Relaxed point defects in Na2CaCu2Ge2Se6 (C2)

Each is one defect in a periodic cell, named by the atoms that it adds and removes. Nearby atoms may have rearranged, and its site needn't be the most stable one. Unless it was free, the lattice is the bulk crystal's, which may come from another functional.

One interstitial Se atom (Ca4Cu8Ge8Na8Se25, charge +3, atomic moments summing to 0.7 μB), relaxed in r2SCAN+rVV10:
53
Lattice="-5.607 -5.8892 7.7955 -5.607 5.8892 7.7955 -7.9986 -5.8892 -7.831" pbc="T T T"
Ge -8.006 -5.958 -6.649
Na -9.148 -3.956 -3.918
Se -11.423 -7.868 -1.967
Se -7.999 -5.994 -1.986
Se -8.045 -2.065 -1.862
Se -11.333 -3.893 -1.77
Cu -6.828 -4.029 -1.408
Ge -10.24 -5.948 -1.248
Ca -3.448 -1.978 -0.026
Ca -10.231 -1.835 0.002
Ge -10.305 -6.022 1.184
Cu -13.5 -3.977 1.239
Ge -6.757 -0.047 1.231
Cu -6.676 -3.926 1.263
Se -12.544 -9.786 1.735
Se -12.42 -1.98 1.897
Se -12.509 -6.007 1.971
Se -5.612 -1.97 1.968
Se -9.008 -0.13 2.037
Se -2.242 -0.1 1.951
Se -9.069 -7.925 2.074
Se -8.899 -4.275 2.168
Se -7.994 -6.15 3.788
Na -4.392 -3.912 3.816
Na -11.481 -8.051 3.926
Na -11.483 -3.932 3.94
Na -14.722 -2.141 3.859
Na -7.923 -2.035 3.878
Na -7.907 1.797 3.888
Se -6.895 -4.179 5.625
Se -16.991 -5.967 5.725
Se -6.827 -0.138 5.72
Se -6.793 3.84 5.719
Se -10.315 -5.978 5.841
Se -10.232 -1.992 5.797
Se -10.144 1.947 5.883
Se -13.643 -3.945 6.013
Cu -5.638 1.773 6.346
Cu -9.151 -3.973 6.416
Cu -15.947 -3.973 6.479
Ge -9.07 -0.068 6.523
Ge -12.559 -5.965 6.611
Ca -5.69 -1.96 7.687
Ca -12.382 -1.967 7.78
Ge -8.888 -0.073 8.944
Cu -15.88 -4.19 9.175
Cu -9 -4.009 9.167
Se -7.809 1.945 9.555
Se -11.299 -3.922 9.668
Se -7.799 -2.045 9.665
Se -11.141 -0.054 9.691
Na -10.005 -2.146 11.649
Ge -11.219 -0.117 14.331

One interstitial Se atom (Ca4Cu8Ge8Na8Se25, charge -1, atomic moments summing to 0.7 μB), relaxed in r2SCAN+rVV10:
53
Lattice="-5.607 -5.8892 7.7955 -5.607 5.8892 7.7955 -7.9986 -5.8892 -7.831" pbc="T T T"
Ge -8.018 -5.911 -6.742
Na -9.024 -3.96 -4.016
Se -7.904 -6.053 -2.083
Se -11.363 -7.929 -2.026
Se -11.17 -3.993 -2.045
Se -7.992 -2.05 -1.945
Cu -6.799 -4.037 -1.501
Ge -10.152 -6.009 -1.332
Ca -13.564 -7.784 -0.044
Ca -10.291 -1.959 -0.038
Ca -3.493 -1.99 0.04
Ge -10.194 -5.949 1.097
Cu -13.628 -3.853 1.144
Cu -6.776 -3.977 1.25
Ge -6.828 -0.075 1.203
Se -12.502 -9.804 1.793
Se -9.075 -7.906 1.829
Se -9.095 -3.955 1.767
Se -12.444 -5.855 1.886
Se -5.673 -2.008 1.953
Se -12.417 -1.879 1.984
Se -9.065 -0.117 1.979
Se -2.247 -0.096 1.992
Na -11.319 -7.972 3.814
Na -11.329 -3.919 3.848
Na -7.959 -2.304 3.846
Na -14.706 -2.121 3.817
Na -4.671 -4.059 3.912
Na -7.76 2.066 4.023
Se -6.786 -0.295 5.538
Se -17.075 -6.046 5.756
Se -10.205 -5.994 5.787
Se -10.209 -1.991 5.808
Se -10.095 1.956 5.83
Se -13.569 -4.005 5.863
Se -6.729 -3.826 6.071
Cu -15.89 -4.071 6.323
Cu -5.36 1.34 6.333
Cu -9.061 -3.984 6.363
Ge -8.974 -0.063 6.459
Ge -12.45 -5.985 6.568
Se -6.511 3.198 7.008
Ca -12.429 -2.029 7.72
Ge -8.928 -0.053 8.892
Cu -15.797 -4.032 9.141
Cu -9.007 -4.024 9.144
Se -11.205 -0.074 9.531
Se -11.321 -3.956 9.621
Se -7.849 -2.025 9.653
Se -7.952 1.87 9.828
Na -10.095 -2.11 11.609
Se -12.706 -1.083 12.382
Ge -11.427 -0.184 14.198

One interstitial Se atom (Ca4Cu8Ge8Na8Se25, charge -3, atomic moments summing to 0.7 μB), loosely relaxed in r2SCAN+rVV10:
53
Lattice="-5.607 -5.8892 7.7955 -5.607 5.8892 7.7955 -7.9986 -5.8892 -7.831" pbc="T T T"
Ge -7.945 -5.926 -6.769
Na -8.996 -3.971 -4.026
Se -7.892 -6.076 -2.064
Se -11.145 -4.008 -2.102
Se -11.344 -7.962 -2.018
Se -8.018 -2.073 -1.878
Cu -6.787 -4.049 -1.503
Ge -10.154 -6.013 -1.345
Ca -13.562 -7.712 -0.037
Ca -10.468 -1.97 -0.013
Ca -3.368 -2.017 0.123
Ge -10.196 -5.966 1.079
Cu -13.555 -3.83 1.087
Cu -6.763 -4.013 1.225
Ge -6.841 -0.094 1.238
Se -9.076 -7.948 1.731
Se -9.089 -3.956 1.704
Se -12.499 -9.709 1.874
Se -12.428 -5.835 1.911
Se -5.664 -2.042 1.942
Se -9.093 -0.155 1.963
Se -2.231 -0.092 2.045
Se -12.379 -1.899 2.193
Na -11.28 -7.958 3.832
Na -14.698 -2.115 3.826
Na -4.774 -4.149 3.947
Na -11.299 -3.955 3.873
Na -7.955 -2.401 3.853
Na -7.684 2.313 4.159
Se -7.237 -6.675 4.272
Se -6.753 -0.266 5.338
Se -17.168 -6.057 5.777
Se -10.176 -6.017 5.842
Se -10.21 -1.93 5.77
Se -13.565 -4.047 5.873
Se -10.078 1.987 5.856
Se -6.785 -3.713 6.161
Cu -15.902 -4.137 6.312
Cu -9.115 -3.944 6.383
Ge -8.878 -0.038 6.398
Cu -5.3 1.222 6.36
Ge -12.441 -6.016 6.607
Se -6.461 3.094 6.954
Ca -12.388 -2.064 7.692
Ge -8.853 -0.014 8.853
Cu -15.834 -4.077 9.15
Cu -8.999 -4.033 9.167
Se -11.142 -0.097 9.435
Se -11.325 -3.963 9.636
Se -7.855 -2.017 9.667
Se -7.963 1.853 9.952
Na -10.189 -2.044 11.632
Ge -11.681 -0.24 14.095

Na in place of one Cu atom (Ca4Cu7Ge8Na9Se24, charge -4), relaxed in r2SCAN+rVV10:
52
Lattice="-5.607 -5.8892 7.7955 -5.607 5.8892 7.7955 -7.9986 -5.8892 -7.831" pbc="T T T"
Ge -8.029 -6.011 -6.962
Na -9.042 -3.999 -4.074
Se -11.062 -3.869 -1.953
Se -11.277 -7.942 -1.872
Se -7.911 -6.069 -1.935
Se -7.999 -1.984 -1.914
Cu -6.875 -4.007 -1.469
Ge -10.168 -5.97 -1.225
Ca -3.504 -2.164 0.066
Ca -10.239 -1.86 0.056
Na -13.863 -4.035 0.651
Ge -10.216 -6.026 1.202
Ge -6.788 -0.062 1.225
Cu -6.865 -4.085 1.551
Se -12.588 -9.88 1.722
Se -9.041 -8.012 1.776
Se -9.207 -3.962 1.855
Se -5.716 -2.071 1.908
Se -12.477 -1.94 1.919
Se -2.244 -0.142 1.906
Se -12.414 -6.078 2.035
Se -9.028 -0.094 2.044
Na -14.748 -2.16 3.779
Na -11.271 -8.105 3.864
Na -11.27 -3.814 3.884
Na -7.974 -2.269 3.928
Na -7.944 1.949 3.914
Na -4.681 -3.901 4.134
Se -6.374 -0.381 5.248
Cu -5.318 1.615 5.663
Se -10.108 -1.818 5.826
Se -10.128 -6.02 5.856
Se -10.19 1.9 5.862
Se -16.695 -5.786 6.018
Se -13.229 -3.776 5.967
Se -6.895 -3.901 6.091
Se -6.928 3.212 6.216
Cu -9.226 -3.915 6.421
Cu -15.49 -3.875 6.477
Ge -12.385 -5.932 6.578
Ge -8.568 0.041 6.592
Ca -5.731 -1.948 7.766
Ca -12.074 -1.776 7.946
Ge -9.431 -0.078 9.029
Cu -15.88 -4.092 9.078
Cu -8.947 -3.969 9.216
Se -11.27 -3.97 9.751
Se -7.896 -1.936 9.778
Se -8.248 1.844 9.963
Se -11.651 -0.15 10.38
Na -9.849 -1.858 11.848
Ge -11.335 -0.265 13.915

Na in place of one Cu atom (Ca4Cu7Ge8Na9Se24, charge -3, atomic moments summing to 0.7 μB), relaxed in r2SCAN+rVV10:
52
Lattice="-5.607 -5.8892 7.7955 -5.607 5.8892 7.7955 -7.9986 -5.8892 -7.831" pbc="T T T"
Ge -8.002 -5.967 -6.796
Na -9.048 -3.937 -4.043
Se -7.898 -6.07 -1.951
Se -11.307 -7.948 -1.867
Se -11.092 -3.918 -1.94
Se -7.954 -2.019 -1.9
Cu -6.786 -4.035 -1.528
Ge -10.151 -5.997 -1.215
Ca -3.473 -2.137 0.027
Ca -10.219 -1.909 0.036
Na -13.804 -3.988 0.571
Ge -10.215 -6.022 1.211
Ge -6.777 -0.078 1.233
Se -12.566 -9.816 1.749
Cu -6.877 -4.077 1.663
Se -9.023 -7.979 1.817
Se -9.22 -3.958 1.879
Se -5.684 -2.078 1.903
Se -12.452 -1.927 1.944
Se -2.239 -0.137 1.932
Se -12.424 -6.06 2.016
Se -9.039 -0.099 1.995
Na -14.77 -2.201 3.798
Na -11.25 -8.063 3.889
Na -11.32 -3.876 3.918
Na -8.001 -2.208 3.882
Na -7.941 1.939 3.89
Na -4.621 -3.9 4.063
Se -6.417 -0.334 5.242
Cu -5.37 1.655 5.637
Se -10.139 -6.009 5.85
Se -10.138 -1.88 5.802
Se -10.085 1.876 5.842
Se -16.77 -5.92 5.884
Se -6.849 -3.885 6.009
Se -13.338 -3.833 6.01
Se -6.799 3.461 6.069
Cu -9.167 -3.925 6.424
Cu -15.633 -3.964 6.453
Ge -12.39 -5.945 6.598
Ge -8.626 -0.071 6.611
Ca -5.773 -1.899 7.764
Ca -12.095 -1.781 7.957
Ge -9.479 -0.098 9.043
Cu -15.857 -4.047 9.14
Cu -8.949 -3.975 9.233
Se -11.269 -3.982 9.747
Se -7.919 -1.937 9.78
Se -8.207 1.833 9.858
Se -11.652 -0.159 10.431
Na -9.941 -1.963 11.804
Ge -11.268 -0.148 14.142

Na in place of one Ge atom (Ca4Cu8Ge7Na9Se24, charge +1, atomic moments summing to 1.5 μB), relaxed in r2SCAN+rVV10:
52
Lattice="-5.607 -5.8892 7.7955 -5.607 5.8892 7.7955 -7.9986 -5.8892 -7.831" pbc="T T T"
Na -8.959 -4.164 -3.997
Se -11.357 -7.859 -1.872
Se -8.07 -2.002 -1.939
Se -7.915 -5.996 -1.814
Se -11.241 -4.019 -1.807
Cu -6.876 -3.93 -1.298
Ge -10.16 -5.988 -1.072
Ca -10.291 -1.955 0.024
Ca -3.406 -1.908 -0.033
Ca -13.521 -7.968 0.082
Na -13.619 -0.119 0.185
Ge -6.812 -0.108 1.159
Ge -10.217 -5.955 1.344
Cu -13.424 -3.891 1.479
Cu -6.833 -4.075 1.57
Se -12.448 -9.962 1.827
Se -9.134 -3.928 1.949
Se -5.675 -2.055 1.872
Se -2.283 -0.127 1.926
Se -12.393 -1.928 1.97
Se -9.034 -0.091 1.983
Se -9.044 -7.902 2.069
Se -12.477 -5.991 2.06
Na -4.243 -3.451 3.804
Na -11.457 -8.154 3.864
Na -11.395 -3.828 3.923
Na -14.592 -1.928 3.855
Na -7.963 -2.026 3.958
Na -7.98 1.851 3.993
Se -16.994 -6.04 5.537
Se -10.24 -6.037 5.708
Se -6.714 -3.966 5.762
Se -6.734 3.798 5.771
Se -13.605 -3.946 5.978
Se -10.184 -2.082 6.045
Se -6.85 -0.13 6.015
Se -10.171 1.907 6.026
Cu -15.94 -4.057 6.275
Cu -9.012 -4.115 6.305
Cu -5.555 1.801 6.432
Ge -12.475 -5.969 6.534
Ge -9.124 -0.083 6.768
Ca -12.45 -2.042 7.91
Cu -9.024 -4.119 9.151
Cu -15.81 -3.971 9.211
Ge -8.899 -0.073 9.208
Se -11.332 -4.033 9.721
Se -7.837 -2.124 9.731
Se -7.784 1.977 9.662
Se -11.224 -0.092 10.128
Na -9.865 -2.593 11.685
Ge -11.31 -0.086 12.81

Na in place of one Ge atom (Ca4Cu8Ge7Na9Se24, charge -1), relaxed in r2SCAN+rVV10:
52
Lattice="-5.607 -5.8892 7.7955 -5.607 5.8892 7.7955 -7.9986 -5.8892 -7.831" pbc="T T T"
Na -9.128 -4.172 -4.121
Se -11.343 -7.875 -2.051
Se -7.953 -5.948 -1.954
Se -8.024 -1.971 -1.958
Se -11.289 -3.924 -1.9
Cu -6.841 -3.931 -1.396
Ge -10.235 -5.948 -1.252
Ca -10.317 -2.021 0.117
Ca -3.483 -1.889 0.17
Se -12.667 -10.335 0.883
Na -14.039 -1.013 1.087
Ge -10.245 -6.06 1.172
Ge -6.866 -0.061 1.231
Cu -6.771 -4.175 1.303
Cu -13.436 -4.058 1.644
Se -9.168 -8.08 1.808
Se -9.037 -4.13 1.829
Se -5.821 -2.093 1.898
Se -12.466 -6.206 1.985
Se -9.11 -0.073 1.981
Se -12.123 -2.239 2.281
Se -2.651 -0.183 2.265
Na -4.417 -3.768 3.761
Na -8.057 -2.058 3.807
Na -11.293 -8.036 3.91
Na -11.16 -4.14 3.939
Na -14.547 -2.052 3.896
Na -7.956 2.095 3.964
Se -16.8 -5.964 5.585
Se -6.739 -3.83 5.691
Se -6.748 0.116 5.784
Se -10.148 -6.01 5.88
Se -13.397 -3.896 5.911
Se -10.125 -1.972 5.91
Se -10.113 1.996 5.99
Cu -15.721 -3.943 6.183
Se -6.586 4.213 6.237
Cu -9.005 -3.992 6.462
Cu -5.594 2.084 6.543
Ge -12.437 -5.954 6.6
Ge -8.979 -0.014 6.624
Ca -5.641 -1.926 7.632
Ca -12.389 -1.928 7.826
Cu -15.944 -4.117 8.848
Ge -8.868 -0.087 9.048
Cu -9.123 -4.066 9.262
Se -7.814 -2.148 9.628
Se -11.444 -3.922 9.728
Se -7.786 1.942 9.694
Se -11.132 -0.139 9.827
Na -10.075 -2.156 11.719
Ge -10.895 0.413 14.359

Na in place of one Ge atom (Ca4Cu8Ge7Na9Se24, charge -3), relaxed in r2SCAN+rVV10:
52
Lattice="-5.607 -5.8892 7.7955 -5.607 5.8892 7.7955 -7.9986 -5.8892 -7.831" pbc="T T T"
Na -7.992 -5.968 -6.124
Na -9.091 -3.931 -4.023
Se -7.991 -6 -2.058
Se -11.354 -7.944 -2.005
Se -11.337 -3.95 -1.937
Se -8.016 -2.045 -1.913
Cu -6.817 -4.029 -1.443
Ge -10.252 -5.969 -1.287
Ca -13.553 -8.064 -0.044
Ca -10.413 -1.921 0.008
Ca -3.209 -1.859 0.045
Ge -10.205 -5.957 1.14
Ge -6.813 -0.122 1.214
Cu -6.762 -4.108 1.294
Cu -13.576 -4.016 1.408
Se -9.052 -3.953 1.721
Se -5.647 -2.103 1.827
Se -12.326 -9.629 1.938
Se -8.904 -7.78 1.905
Se -12.445 -6.045 1.888
Se -9.065 -0.113 1.962
Se -12.26 -2.241 2.104
Se -2.579 -0.162 2.229
Na -7.893 -2.169 3.842
Na -14.659 -2.148 3.794
Na -11.299 -7.967 3.877
Na -11.243 -4.076 3.852
Na -4.523 -3.979 3.871
Na -7.961 1.932 3.907
Se -16.981 -6.016 5.639
Se -6.805 3.892 5.674
Se -10.183 -6.008 5.833
Se -6.72 -3.994 5.765
Se -10.179 -2.001 5.812
Se -6.75 -0.135 5.798
Se -13.514 -3.994 5.885
Se -10.097 1.974 5.976
Cu -15.841 -4.067 6.347
Cu -5.68 1.926 6.335
Cu -9.01 -3.998 6.357
Ge -12.45 -6.001 6.59
Ge -9 -0.072 6.554
Ca -12.415 -1.982 7.702
Ge -8.939 -0.106 8.972
Cu -9.124 -4.07 9.263
Cu -15.664 -3.909 9.256
Se -11.45 -3.932 9.649
Se -7.867 -2.115 9.632
Se -11.198 -0.169 9.705
Se -7.886 1.911 9.663
Na -10.123 -2.137 11.671
Ge -11.227 -0.107 14.57

Na in place of one Ge atom (Ca4Cu8Ge7Na9Se24, charge +2, atomic moments summing to 0.7 μB), loosely relaxed in r2SCAN+rVV10:
52
Lattice="-5.607 -5.8892 7.7955 -5.607 5.8892 7.7955 -7.9986 -5.8892 -7.831" pbc="T T T"
Na -8.934 -4.257 -3.954
Se -8.114 -2.027 -1.868
Se -11.325 -7.847 -1.826
Se -7.895 -6.013 -1.78
Se -11.241 -4.004 -1.746
Cu -6.872 -3.929 -1.284
Ge -10.129 -5.966 -1.022
Ca -3.441 -2.049 -0.149
Ca -10.442 -1.835 0.049
Ca -13.464 -7.933 0.092
Ge -6.765 -0.095 1.134
Ge -10.167 -5.903 1.388
Cu -13.43 -3.871 1.388
Cu -6.848 -4.046 1.571
Se -12.416 -10.047 1.833
Se -9.155 -3.811 1.938
Se -5.64 -2.048 1.88
Se -12.844 -1.703 1.881
Se -2.35 -0.425 1.991
Se -9.017 0.014 1.963
Se -12.454 -5.924 2.059
Se -8.969 -7.804 2.166
Na -4.205 -3.446 3.826
Na -11.492 -8.135 3.872
Na -11.462 -3.701 3.873
Na -7.971 -1.983 3.95
Na -7.917 1.854 3.999
Na -14.656 -2.075 4.052
Se -16.965 -6.012 5.489
Se -10.249 -6.069 5.675
Se -6.695 -3.949 5.716
Se -6.717 3.814 5.739
Se -13.583 -3.953 6.027
Se -10.186 -2.14 6.038
Se -6.825 -0.157 6.013
Se -10.188 1.802 5.951
Cu -8.987 -4.161 6.209
Cu -15.918 -4.055 6.314
Cu -5.566 1.801 6.399
Ge -12.473 -5.999 6.514
Ge -9.108 -0.154 6.733
Na -5.907 -5.746 7.898
Ca -12.419 -2.056 7.954
Cu -8.849 -4.291 9.221
Ge -8.871 -0.145 9.177
Cu -15.808 -3.821 9.272
Se -7.778 1.907 9.647
Se -11.175 -4.083 9.702
Se -7.782 -2.208 9.728
Se -11.188 -0.069 10.111
Na -9.817 -2.584 11.711
Ge -11.28 -0.082 12.757

Na in place of one Ge atom (Ca4Cu8Ge7Na9Se24, charge -2, atomic moments summing to 0.7 μB), relaxed in r2SCAN+rVV10:
52
Lattice="-5.607 -5.8892 7.7955 -5.607 5.8892 7.7955 -7.9986 -5.8892 -7.831" pbc="T T T"
Na -9.157 -4.094 -4.212
Se -11.376 -7.94 -2.029
Se -8.008 -6.029 -2.044
Se -11.347 -3.963 -2.007
Se -8.065 -2.045 -2.01
Cu -6.871 -4.006 -1.539
Ge -10.3 -5.963 -1.319
Ca -3.415 -1.973 -0.165
Ca -10.33 -1.97 -0.037
Ge -10.223 -5.961 1.113
Ge -6.778 -0.105 1.134
Cu -13.639 -4.015 1.315
Cu -6.809 -4.015 1.357
Se -2.203 -0.07 1.566
Se -12.509 -9.979 1.72
Se -12.588 -1.964 1.709
Se -9.026 -7.88 1.837
Se -12.493 -6.025 1.825
Se -9.125 -3.953 1.797
Se -5.615 -2.054 1.853
Se -9.022 -0.108 1.919
Na -11.446 -3.91 3.644
Na -14.852 -1.947 3.582
Na -11.477 -0.107 3.634
Na -11.494 -8.039 3.66
Na -4.627 -4.154 4.045
Na -7.774 -2.262 3.95
Na -7.815 2.131 3.961
Se -10.255 -6.032 5.619
Se -10.226 -2.017 5.73
Se -10.167 1.881 5.734
Se -13.518 -3.972 5.776
Se -6.772 -0.147 5.768
Se -17.094 -5.948 6.023
Se -6.766 -4.104 6.03
Se -6.703 3.939 6.004
Cu -9.084 -4.06 6.255
Cu -15.81 -4.044 6.325
Cu -5.68 1.879 6.364
Ge -12.466 -5.997 6.472
Ge -9.021 -0.095 6.5
Ca -12.441 -2.054 7.698
Ca -5.627 -2.155 7.76
Ge -9.035 -0.077 8.933
Cu -15.806 -3.982 9.144
Cu -9.074 -4.043 9.062
Se -11.361 -3.961 9.635
Se -7.929 -2.036 9.643
Se -7.978 1.926 9.598
Se -11.3 -0.146 9.666
Na -10.144 -1.909 11.834
Ge -11.309 -0.093 15.442

Na in place of one Se atom (Ca4Cu8Ge8Na9Se23, charge +1), relaxed in r2SCAN+rVV10:
52
Lattice="-5.607 -5.8892 7.7955 -5.607 5.8892 7.7955 -7.9986 -5.8892 -7.831" pbc="T T T"
Ge -7.953 -5.973 -6.669
Na -9.071 -3.895 -3.961
Se -7.917 -6.039 -1.978
Se -11.288 -4.026 -1.989
Se -7.906 -2.028 -2.012
Se -11.315 -8.046 -1.763
Cu -6.786 -4.012 -1.427
Ge -10.178 -5.975 -1.239
Ca -10.108 -2.086 -0.142
Ca -3.409 -2.015 0.012
Cu -10.698 -8.917 0.415
Ge -10.133 -5.925 1.186
Cu -13.529 -3.995 1.42
Cu -6.717 -3.974 1.384
Ge -7.192 -0.173 1.455
Se -12.346 -9.938 1.875
Se -9.077 -7.936 1.853
Se -12.399 -5.989 1.928
Se -9.036 -3.937 1.875
Se -12.319 -1.995 1.869
Se -5.604 -1.984 1.902
Se -2.173 -0.158 2.003
Na -4.523 -3.931 3.845
Na -11.238 -0.071 3.846
Na -11.277 -7.886 3.895
Na -11.25 -4.097 3.92
Na -14.631 -2.173 3.879
Na -7.724 -2.222 3.908
Na -7.778 2.029 3.864
Se -16.96 -6.144 5.678
Se -10.095 -2.028 5.806
Se -6.708 -0.142 5.786
Se -10.066 1.866 5.806
Se -10.182 -6.032 5.909
Se -13.412 -4.015 5.872
Se -6.668 -3.99 5.931
Se -6.767 3.829 5.897
Cu -15.708 -4.232 6.065
Cu -8.993 -4.066 6.395
Cu -5.589 1.854 6.378
Ge -8.935 -0.095 6.596
Ge -12.427 -6.018 6.789
Ca -12.351 -2.075 7.797
Ca -5.68 -2.006 7.872
Ge -8.97 -0.096 9.027
Cu -9.033 -4.14 9.143
Se -11.35 -4.095 9.619
Se -7.911 -2.114 9.701
Se -11.233 -0.116 9.736
Se -7.853 1.911 9.686
Na -10.215 -2.227 11.584
Ge -11.188 -0.119 14.333

Na in place of one Se atom (Ca4Cu8Ge8Na9Se23, charge +3), relaxed in r2SCAN+rVV10:
52
Lattice="-5.607 -5.8892 7.7955 -5.607 5.8892 7.7955 -7.9986 -5.8892 -7.831" pbc="T T T"
Ge -7.97 -5.947 -6.663
Na -9.079 -3.933 -3.977
Se -11.341 -4.139 -2.114
Se -7.938 -6.042 -2.011
Se -7.943 -2.076 -1.91
Se -11.317 -8.055 -1.746
Cu -6.776 -4.053 -1.428
Ge -10.189 -5.993 -1.24
Ca -10.336 -2.235 -0.21
Ca -3.303 -2.084 -0.049
Cu -10.737 -8.904 0.45
Ge -6.326 -0.08 1.071
Ge -10.128 -5.9 1.185
Cu -6.701 -4.003 1.319
Cu -13.543 -3.993 1.384
Se -9.071 -7.924 1.838
Se -9.01 -3.886 1.82
Se -12.387 -9.913 1.895
Se -12.385 -5.957 1.94
Se -12.376 -1.984 1.89
Se -5.544 -2.047 1.978
Se -2.204 -0.162 1.97
Na -11.295 -7.95 3.834
Na -11.215 -4.013 3.84
Na -14.703 -2.146 3.848
Na -4.422 -4.021 3.928
Na -7.753 -2.27 3.931
Na -11.304 -0.072 3.862
Na -7.807 2.164 3.912
Se -16.915 -6.101 5.726
Se -6.734 -0.129 5.727
Se -10.101 -6.07 5.808
Se -10.116 -2.05 5.814
Se -10.078 1.85 5.804
Se -13.385 -3.957 5.867
Se -6.641 -3.964 5.921
Se -6.694 3.86 5.878
Cu -15.671 -4.186 6.103
Cu -8.96 -4.073 6.295
Cu -5.606 1.842 6.394
Ge -12.397 -6.003 6.464
Ge -8.939 -0.116 6.567
Ca -12.364 -1.964 7.787
Ca -5.686 -1.953 7.857
Ge -8.972 -0.083 8.995
Cu -8.905 -4.056 9.159
Se -11.233 -3.942 9.698
Se -7.858 1.895 9.686
Se -7.865 -2.035 9.752
Se -11.22 -0.099 9.767
Na -10.071 -2.093 11.686
Ge -11.158 -0.076 14.35

Na in place of one Se atom (Ca4Cu8Ge8Na9Se23, charge -1), loosely relaxed in r2SCAN+rVV10:
52
Lattice="-5.607 -5.8892 7.7955 -5.607 5.8892 7.7955 -7.9986 -5.8892 -7.831" pbc="T T T"
Na -9.142 -3.971 -4.104
Se -8.066 -6.072 -2.103
Se -8.011 -2.127 -2.016
Se -11.48 -7.983 -1.924
Se -11.547 -4.06 -1.707
Cu -6.85 -4.124 -1.452
Ge -10.295 -6.047 -1.216
Ca -10.215 -1.988 -0.143
Ca -3.27 -1.943 -0.135
Ca -13.644 -7.927 0.134
Cu -12.762 -4.466 0.286
Ge -6.713 -0.189 1.127
Ge -10.104 -6.076 1.225
Cu -6.891 -4.097 1.375
Ge -13.528 -0.753 1.415
Se -12.505 -10.02 1.817
Se -9.204 -3.929 1.836
Se -5.601 -2.182 1.8
Se -9.03 -0.185 1.873
Se -2.287 -0.098 1.95
Se -12.323 -6.029 2.008
Na -15.115 -2.274 3.735
Na -11.323 -8.126 3.785
Na -4.924 -4.277 3.948
Na -11.367 -3.999 3.868
Na -11.297 0.028 3.865
Na -7.847 1.791 3.867
Na -7.839 -2.168 3.958
Se -10.244 -6.038 5.694
Se -17.097 -6.043 5.798
Se -13.604 -4.046 5.804
Se -10.178 -1.976 5.843
Se -6.826 -0.141 5.855
Se -10.138 1.855 5.861
Se -6.776 -3.993 6.147
Cu -15.911 -4.077 6.362
Cu -9.126 -4.052 6.369
Ge -12.479 -6.042 6.486
Cu -6.418 2.148 6.505
Ge -8.996 -0.066 6.874
Ca -12.441 -2.087 7.672
Se -6.718 2.492 8.934
Cu -8.918 -3.935 9.117
Cu -15.823 -4.026 9.156
Ge -8.972 0.32 9.379
Se -11.268 -4.051 9.564
Se -11.456 -0.249 9.609
Se -14.549 -2.126 9.695
Se -7.889 -1.91 9.771
Na -10.149 -2.141 11.62
Se -12.547 -1.749 13.198
Ge -11.333 -0.21 14.587

Na in place of one Se atom (Ca4Cu8Ge8Na9Se23, charge +2, atomic moments summing to 0.6 μB), relaxed in r2SCAN+rVV10:
52
Lattice="-5.607 -5.8892 7.7955 -5.607 5.8892 7.7955 -7.9986 -5.8892 -7.831" pbc="T T T"
Ge -7.948 -5.966 -6.677
Na -9.061 -3.916 -3.962
Se -11.308 -4.082 -2.065
Se -7.915 -6.039 -2
Se -7.904 -2.046 -1.97
Se -11.303 -8.052 -1.76
Cu -6.762 -4.029 -1.437
Ge -10.172 -5.983 -1.25
Ca -10.206 -2.163 -0.204
Ca -3.379 -2.024 -0.044
Cu -10.718 -8.911 0.434
Ge -10.113 -5.905 1.176
Ge -6.853 -0.106 1.341
Cu -13.534 -3.989 1.376
Cu -6.687 -3.959 1.355
Se -9.07 -7.928 1.841
Se -9.009 -3.901 1.841
Se -12.37 -9.922 1.879
Se -12.38 -5.961 1.915
Se -12.331 -1.995 1.863
Se -5.538 -2.007 1.951
Se -2.174 -0.166 1.982
Na -11.269 -0.072 3.847
Na -7.745 2.098 3.85
Na -11.293 -7.909 3.853
Na -11.234 -4.052 3.876
Na -4.458 -3.978 3.877
Na -14.65 -2.168 3.86
Na -7.711 -2.239 3.903
Se -16.933 -6.119 5.687
Se -6.708 -0.135 5.746
Se -10.136 -6.042 5.825
Se -10.093 -2.037 5.798
Se -10.055 1.861 5.777
Se -13.387 -3.997 5.87
Se -6.644 -3.972 5.922
Se -6.729 3.846 5.881
Cu -15.677 -4.21 6.086
Cu -8.964 -4.072 6.326
Cu -5.593 1.852 6.382
Ge -8.927 -0.1 6.562
Ge -12.383 -6.011 6.656
Ca -12.349 -2.03 7.785
Ca -5.675 -1.974 7.856
Ge -8.971 -0.071 8.991
Cu -8.883 -4.071 9.142
Se -11.214 -4.013 9.629
Se -7.867 -2.034 9.746
Se -11.223 -0.099 9.729
Se -7.853 1.924 9.655
Na -10.147 -2.146 11.622
Ge -11.166 -0.099 14.33

Na in place of one Se atom (Ca4Cu8Ge8Na9Se23, charge -2, atomic moments summing to 0.7 μB), loosely relaxed in r2SCAN+rVV10:
52
Lattice="-5.607 -5.8892 7.7955 -5.607 5.8892 7.7955 -7.9986 -5.8892 -7.831" pbc="T T T"
Na -9.208 -3.932 -4.056
Se -8.045 -6.102 -2.1
Se -7.981 -2.109 -2.008
Se -11.463 -7.999 -1.887
Se -11.516 -4.073 -1.746
Cu -6.858 -4.124 -1.467
Ge -10.265 -6.057 -1.214
Ca -10.198 -1.973 -0.173
Ca -3.241 -1.941 -0.159
Ca -13.663 -7.882 0.129
Cu -12.716 -4.413 0.261
Ge -10.061 -6.054 1.224
Cu -6.854 -4.08 1.395
Ge -13.528 -0.734 1.426
Ge -6.684 -0.288 1.4
Se -9.165 -3.901 1.825
Se -5.341 -2.353 1.829
Se -12.636 -9.938 1.858
Se -9.323 -0.186 1.873
Se -2.282 -0.093 1.949
Se -12.29 -5.984 1.983
Na -15.188 -2.319 3.714
Na -11.354 -8.078 3.788
Na -11.387 0.028 3.836
Na -7.864 1.747 3.776
Na -4.967 -4.324 3.944
Na -11.345 -4.016 3.903
Na -7.834 -2.133 3.898
Se -10.248 -6.039 5.73
Se -17.102 -6.039 5.768
Se -13.576 -4.11 5.83
Se -10.173 -1.981 5.818
Se -6.84 -0.139 5.825
Se -10.143 1.863 5.816
Se -6.776 -3.978 6.151
Cu -15.88 -4.097 6.364
Cu -9.123 -4.052 6.392
Cu -6.411 2.134 6.468
Ge -12.443 -6.074 6.69
Ge -9.024 -0.055 6.835
Ca -12.427 -2.155 7.666
Se -6.655 2.535 8.907
Cu -8.836 -3.908 9.107
Cu -15.958 -3.982 9.189
Ge -9.02 0.344 9.336
Se -11.176 -4.022 9.529
Se -11.469 -0.282 9.577
Se -14.572 -2.153 9.668
Se -7.878 -1.843 9.776
Na -10.183 -2.142 11.559
Se -12.532 -1.752 13.179
Ge -11.328 -0.202 14.585
